Relaxed structures from a DFT study of the reaction C2H2* → 2 CH* on Rh(111) precovered with 4.0 I per nm²

They can include metastable forms and reference structures, such as a clean host or a free molecule. Learned potentials proposed many of the starting structures, and made any amorphous part.

A slab (I4Rh64), relaxed in rev-vdW-DF2 with the first 32 atoms held:
68
Lattice="10.7803 0 0 -5.3901 9.336 0 0 0 22.5" pbc="T T F"
Rh 0 1.556 6
Rh 2.695 1.556 6
Rh 5.39 1.556 6
Rh 8.085 1.556 6
Rh -1.347 3.89 6
Rh 1.347 3.89 6
Rh 4.043 3.89 6
Rh 6.738 3.89 6
Rh -2.695 6.224 6
Rh 0 6.224 6
Rh 2.695 6.224 6
Rh 5.39 6.224 6
Rh -4.043 8.558 6
Rh -1.348 8.558 6
Rh 1.348 8.558 6
Rh 4.043 8.558 6
Rh 1.347 0.778 8.2
Rh 4.043 0.778 8.2
Rh 6.738 0.778 8.2
Rh 9.433 0.778 8.2
Rh 0 3.112 8.2
Rh 2.695 3.112 8.2
Rh 5.39 3.112 8.2
Rh 8.085 3.112 8.2
Rh -1.347 5.446 8.2
Rh 1.347 5.446 8.2
Rh 4.043 5.446 8.2
Rh 6.738 5.446 8.2
Rh -2.695 7.78 8.2
Rh 0 7.78 8.2
Rh 2.695 7.78 8.2
Rh 5.39 7.78 8.2
Rh 2.689 0.003 10.378
Rh 5.387 -0.001 10.378
Rh 8.089 0.001 10.375
Rh 1.345 2.338 10.36
Rh 4.044 2.336 10.374
Rh 6.733 2.336 10.361
Rh 9.424 2.326 10.37
Rh -2.7 4.678 10.371
Rh 0.008 4.667 10.37
Rh 2.69 4.675 10.378
Rh 5.379 4.672 10.386
Rh -1.352 7.004 10.361
Rh 1.35 7.013 10.385
Rh 4.037 7.004 10.367
Rh 6.731 6.999 10.376
Rh 5.391 9.328 10.385
Rh 2.676 1.541 12.54
Rh -0.027 1.567 12.523
Rh 5.371 1.578 12.543
Rh -1.354 3.89 12.518
Rh 4.071 3.893 12.55
Rh 6.749 3.907 12.523
Rh 0 6.209 12.524
Rh -1.329 8.559 12.539
Rh 8.121 1.594 12.561
Rh 1.287 3.913 12.564
Rh -2.685 6.173 12.561
Rh 2.665 6.233 12.565
Rh 5.395 6.201 12.571
Rh 1.328 8.535 12.553
Rh -4.064 8.59 12.551
Rh 4.054 8.578 12.568
I 6.717 0.85 14.711
I 2.634 3.079 14.708
I 4.04 7 14.743
I -2.643 7.763 14.71
